Relaxed structures: P63mc ZnS(0001)A on R-3m YOF(0001)

4 cells of ZnS(0001)A on 4 of YOF(0001), with [2-1-10] along [1-210]; the film is strained by −0.3% and −0.3% in the plane and +0.2% along its normal. The learned potential PET-MAD placed the film on the substrate, for up to three pairs of terminations. DFT then relaxed up to 6 Å on each side of the interface, with the rest of the substrate held and the rest of the film rigid, and the same atoms of each slab alone.

The interface (24 F, 24 O, 32 S, 24 Y and 32 Zn atoms), relaxed in r2SCAN+rVV10:
136
Lattice="7.5721 0 0 -3.786 6.5576 0 0 0 57.6" pbc="T T F"
F 1.896 1.097 7.003
F 5.682 1.097 7.003
F 0.003 4.375 7.003
F 3.789 4.375 7.003
Y 0 2.186 8.066
Y 3.786 2.186 8.066
Y -1.893 5.464 8.066
Y 1.893 5.464 8.066
O 0.001 0 8.637
O 3.788 0 8.637
O -1.891 3.279 8.637
O 1.895 3.279 8.637
O 0 2.186 10.322
O 3.787 2.186 10.322
O -1.893 5.465 10.322
O 1.894 5.465 10.322
Y -0.001 0.001 10.884
Y 3.785 0.001 10.884
Y -1.894 3.279 10.884
Y 1.892 3.279 10.884
F 1.893 1.093 11.944
F 5.679 1.093 11.944
F 0 4.372 11.944
F 3.786 4.372 11.944
F 0 0 13.3
F 3.786 0 13.3
F -1.893 3.279 13.3
F 1.893 3.279 13.3
Y 1.893 1.093 14.346
Y 5.679 1.093 14.346
Y 0 4.372 14.346
Y 3.786 4.372 14.346
O 0 2.186 14.902
O 3.786 2.186 14.902
O -1.893 5.465 14.902
O 1.893 5.465 14.902
O 1.893 1.093 16.619
O 5.679 1.093 16.619
O 0 4.372 16.619
O 3.786 4.372 16.619
Y 0 2.186 17.175
Y 3.786 2.186 17.175
Y -1.893 5.465 17.175
Y 1.893 5.465 17.175
F 0 0 18.221
F 3.786 0 18.221
F -1.893 3.279 18.221
F 1.893 3.279 18.221
F 0.005 2.188 19.591
F 3.78 2.188 19.591
F -1.893 5.463 19.579
F 1.893 5.456 19.591
Y 3.791 0 20.642
Y 7.566 0.001 20.642
Y 1.893 3.276 20.615
Y 5.678 3.271 20.642
O 1.892 1.071 21.199
O 5.678 1.09 21.194
O -0.016 4.379 21.199
O 3.802 4.379 21.199
O 1.893 3.274 22.805
O 3.806 0.009 22.924
O 7.55 0.01 22.924
O 5.679 3.251 22.923
Y 1.892 1.11 23.441
Y 0.017 4.358 23.441
Y 3.768 4.358 23.441
Y 5.678 1.091 23.503
F 0.152 2.273 24.544
F 3.635 2.271 24.544
F 1.892 5.278 24.541
F -1.894 5.46 24.576
S 5.683 1.06 26.395
Zn 3.987 0.075 27.758
Zn 7.38 0.075 27.758
Zn 5.684 3.015 27.761
S -1.888 5.425 28.24
Zn 1.898 3.237 28.58
S 0.007 2.147 28.862
S 3.789 2.147 28.862
S 1.897 5.422 28.857
Zn -1.888 5.42 30.707
Zn 0.018 2.148 31.165
Zn 3.778 2.149 31.166
Zn 1.898 5.406 31.162
S 1.898 0.975 31.818
S -0.058 4.364 31.817
S 3.853 4.364 31.817
S 5.684 1.048 31.874
Zn 1.898 1.048 34.161
Zn 5.684 1.048 34.161
Zn 0.005 4.327 34.161
Zn 3.791 4.327 34.161
S 0.005 2.141 34.949
S 3.791 2.141 34.949
S -1.888 5.42 34.949
S 1.898 5.42 34.949
Zn 0.005 2.141 37.27
Zn 3.791 2.141 37.27
Zn -1.888 5.42 37.27
Zn 1.898 5.42 37.27
S 1.898 3.234 38.059
S 5.684 3.234 38.059
S 0.005 6.513 38.059
S 3.791 6.513 38.059
Zn 1.898 3.234 40.388
Zn 5.684 3.234 40.388
Zn 0.005 6.513 40.388
Zn 3.791 6.513 40.388
S 0.005 2.141 41.175
S 3.791 2.141 41.175
S -1.888 5.42 41.175
S 1.898 5.42 41.175
Zn 0.005 2.141 43.497
Zn 3.791 2.141 43.497
Zn -1.888 5.42 43.497
Zn 1.898 5.42 43.497
S 1.898 1.048 44.285
S 5.684 1.048 44.285
S 0.005 4.327 44.285
S 3.791 4.327 44.285
Zn 1.912 1.059 46.616
Zn 5.662 1.057 46.617
Zn 0.001 4.326 46.605
Zn 3.787 4.308 46.617
S 0.001 2.123 47.407
S 3.788 2.142 47.381
S -1.906 5.429 47.408
S 1.908 5.427 47.408
Zn 3.784 2.145 49.725
Zn -0.002 2.582 49.67
Zn -1.515 5.203 49.671
Zn 1.512 5.203 49.672
S 1.926 3.216 50.611
S 5.644 3.217 50.608
S -0.001 6.556 50.608

The strained slab of P63mc ZnS(0001)A alone (32 S and 32 Zn atoms), relaxed in r2SCAN+rVV10:
64
Lattice="7.5721 0 0 -3.786 6.5576 0 0 0 38.4" pbc="T T F"
S 5.683 1.043 7.031
Zn 4.021 0.083 8.476
Zn 7.345 0.082 8.476
Zn 5.683 2.962 8.476
S -1.89 5.414 8.955
Zn 1.896 3.228 9.372
S 0.001 2.133 9.601
S 3.792 2.134 9.6
S 1.897 5.417 9.6
Zn -1.889 5.412 11.418
Zn 0.016 2.139 11.907
Zn 3.778 2.14 11.906
Zn 1.897 5.399 11.907
S 1.897 0.963 12.553
S 5.683 1.04 12.614
S -0.062 4.357 12.553
S 3.857 4.357 12.553
Zn 1.898 1.038 14.898
Zn 5.684 1.038 14.898
Zn 0.005 4.317 14.898
Zn 3.791 4.317 14.898
S 0.005 2.131 15.685
S 3.791 2.131 15.685
S -1.888 5.41 15.685
S 1.898 5.41 15.685
Zn 0.005 2.131 18.007
Zn 3.791 2.131 18.007
Zn -1.888 5.41 18.007
Zn 1.898 5.41 18.007
S 1.898 3.224 18.796
S 5.684 3.224 18.796
S 0.005 6.503 18.796
S 3.791 6.503 18.796
Zn 1.898 3.224 21.124
Zn 5.684 3.224 21.124
Zn 0.005 6.503 21.124
Zn 3.791 6.503 21.124
S 0.005 2.131 21.912
S 3.791 2.131 21.912
S -1.889 5.41 21.912
S 1.898 5.41 21.912
Zn 0.005 2.131 24.233
Zn 3.791 2.131 24.233
Zn -1.888 5.41 24.233
Zn 1.898 5.41 24.233
S 1.898 1.038 25.022
S 5.684 1.038 25.022
S 0.005 4.317 25.022
S 3.791 4.317 25.022
Zn 0 4.316 27.342
Zn 1.912 1.049 27.353
Zn 5.662 1.047 27.353
Zn 3.787 4.298 27.354
S 0.001 2.113 28.144
S 3.787 2.132 28.118
S -1.906 5.419 28.144
S 1.908 5.417 28.145
Zn -0.002 2.571 30.407
Zn -1.515 5.193 30.408
Zn 1.511 5.193 30.409
Zn 3.783 2.135 30.462
S 1.926 3.206 31.348
S 5.644 3.207 31.345
S -0.001 6.546 31.345

The interface (24 F, 24 O, 32 S, 24 Y and 32 Zn atoms), relaxed in r2SCAN+rVV10:
136
Lattice="7.5721 0 0 -3.786 6.5576 0 0 0 57.6" pbc="T T F"
F 1.896 1.097 7.071
F 5.682 1.097 7.071
F 0.003 4.375 7.071
F 3.789 4.375 7.071
Y 0 2.186 8.133
Y 3.786 2.186 8.133
Y -1.893 5.464 8.133
Y 1.893 5.464 8.133
O 0.001 0 8.704
O 3.788 0 8.704
O -1.891 3.279 8.704
O 1.895 3.279 8.704
O 0 2.186 10.389
O 3.787 2.186 10.389
O -1.893 5.465 10.389
O 1.894 5.465 10.389
Y -0.001 0.001 10.952
Y 3.785 0.001 10.952
Y -1.894 3.279 10.952
Y 1.892 3.279 10.952
F 1.893 1.093 12.011
F 5.679 1.093 12.011
F 0 4.372 12.011
F 3.786 4.372 12.011
F 0 0 13.367
F 3.786 0 13.367
F -1.893 3.279 13.367
F 1.893 3.279 13.367
Y 1.893 1.093 14.414
Y 5.679 1.093 14.414
Y 0 4.372 14.414
Y 3.786 4.372 14.414
O 0 2.186 14.969
O 3.786 2.186 14.969
O -1.893 5.465 14.969
O 1.893 5.465 14.969
O 1.893 1.093 16.686
O 5.679 1.093 16.686
O 0 4.372 16.686
O 3.786 4.372 16.686
Y 0 2.186 17.242
Y 3.786 2.186 17.242
Y -1.893 5.465 17.242
Y 1.893 5.465 17.242
F 0 0 18.288
F 3.786 0 18.288
F -1.893 3.279 18.288
F 1.893 3.279 18.288
F 3.785 2.185 19.641
F -0.001 2.174 19.657
F -1.904 5.469 19.657
F 1.902 5.469 19.657
Y -1.89 3.279 20.71
Y 1.888 3.279 20.71
Y -0.002 6.553 20.709
Y 3.784 6.556 20.681
O -0.001 4.371 21.245
O 1.913 1.104 21.269
O 5.656 1.104 21.27
O 3.785 4.343 21.27
O 3.784 6.554 22.857
O -1.863 3.294 23
O 1.861 3.293 22.999
O -0.002 6.523 22.998
Y 1.87 1.079 23.516
Y 5.698 1.079 23.516
Y 3.784 4.392 23.516
Y 0 4.373 23.558
F -0.002 1.935 24.643
F 3.785 2.185 24.632
F -2.102 5.583 24.641
F 2.092 5.579 24.638
S -0.011 4.352 26.365
Zn -0.012 2.372 27.671
Zn -1.724 5.34 27.675
Zn 1.699 5.34 27.677
S 3.773 6.534 28.158
Zn 3.773 2.164 28.53
S 1.88 3.256 28.784
S 5.666 3.256 28.781
S -0.013 6.537 28.787
Zn 3.772 6.532 30.641
Zn -1.884 3.266 31.088
Zn 1.855 3.266 31.091
Zn -0.014 6.505 31.092
S -0.015 2.088 31.748
S -1.97 5.474 31.748
S 1.941 5.474 31.748
S 3.772 2.16 31.816
Zn -0.014 2.158 34.09
Zn 3.772 2.158 34.09
Zn -1.907 5.437 34.09
Zn 1.879 5.437 34.09
S 1.879 1.065 34.879
S 5.665 1.065 34.879
S -0.014 4.344 34.879
S 3.772 4.344 34.879
Zn 1.879 1.065 37.208
Zn 5.665 1.065 37.208
Zn -0.014 4.344 37.208
Zn 3.772 4.344 37.208
S -0.014 2.158 37.996
S 3.772 2.158 37.996
S -1.907 5.437 37.996
S 1.879 5.437 37.996
Zn -0.014 2.158 40.317
Zn 3.772 2.158 40.317
Zn -1.907 5.437 40.317
Zn 1.879 5.437 40.317
S 1.879 3.251 41.106
S 5.665 3.251 41.106
S -0.014 6.529 41.106
S 3.772 6.529 41.106
Zn 1.879 3.251 43.435
Zn 5.665 3.251 43.435
Zn -0.014 6.53 43.435
Zn 3.772 6.53 43.435
S -0.014 2.158 44.222
S 3.772 2.158 44.222
S -1.907 5.437 44.222
S 1.879 5.437 44.222
Zn 3.77 2.175 46.545
Zn -1.921 5.433 46.544
Zn 1.891 5.433 46.545
Zn -0.016 2.16 46.558
S 1.875 1.069 47.341
S 5.665 1.07 47.343
S -0.016 4.344 47.34
S 3.772 4.347 47.308
Zn 2.259 0.852 49.612
Zn 5.284 0.852 49.614
Zn -0.018 4.785 49.611
Zn 3.769 4.352 49.658
S 3.771 2.207 50.549
S -1.946 5.422 50.548
S 1.911 5.421 50.552

The strained slab of P63mc ZnS(0001)A alone (32 S and 32 Zn atoms), relaxed in r2SCAN+rVV10:
64
Lattice="7.5721 0 0 -3.786 6.5576 0 0 0 38.4" pbc="T T F"
S -0.016 4.342 7.021
Zn -0.016 2.425 8.467
Zn -1.677 5.3 8.467
Zn 1.644 5.3 8.468
S 3.769 6.528 8.948
Zn 3.769 2.156 9.402
S 1.87 3.252 9.601
S 5.669 3.252 9.6
S -0.016 6.521 9.6
Zn 3.769 6.525 11.409
Zn -1.875 3.266 11.911
Zn 1.842 3.266 11.912
Zn -0.017 6.485 11.911
S -0.017 2.072 12.558
S 3.77 2.153 12.619
S -1.979 5.472 12.558
S 1.946 5.472 12.559
Zn -0.016 2.151 14.897
Zn 3.77 2.151 14.897
Zn -1.909 5.43 14.897
Zn 1.877 5.43 14.897
S 1.877 1.058 15.685
S 5.663 1.058 15.685
S -0.016 4.337 15.685
S 3.77 4.337 15.685
Zn 1.877 1.058 18.014
Zn 5.663 1.058 18.014
Zn -0.016 4.337 18.014
Zn 3.77 4.337 18.014
S -0.016 2.151 18.802
S 3.77 2.151 18.802
S -1.909 5.43 18.802
S 1.877 5.43 18.802
Zn -0.016 2.151 21.124
Zn 3.77 2.151 21.124
Zn -1.909 5.429 21.124
Zn 1.877 5.429 21.124
S 1.877 3.244 21.912
S 5.663 3.244 21.912
S -0.016 6.522 21.912
S 3.77 6.522 21.912
Zn 1.877 3.244 24.241
Zn 5.663 3.244 24.241
Zn -0.016 6.523 24.241
Zn 3.77 6.523 24.241
S -0.016 2.151 25.029
S 3.77 2.151 25.029
S -1.909 5.43 25.029
S 1.877 5.43 25.029
Zn -0.017 2.153 27.365
Zn 3.769 2.168 27.351
Zn -1.923 5.425 27.351
Zn 1.889 5.426 27.352
S 1.873 1.062 28.148
S 5.663 1.063 28.149
S -0.017 4.337 28.146
S 3.77 4.34 28.114
Zn 2.257 0.844 30.419
Zn 5.283 0.845 30.421
Zn -0.019 4.778 30.418
Zn 3.767 4.344 30.464
S 3.769 2.2 31.356
S -1.948 5.415 31.355
S 1.91 5.414 31.358
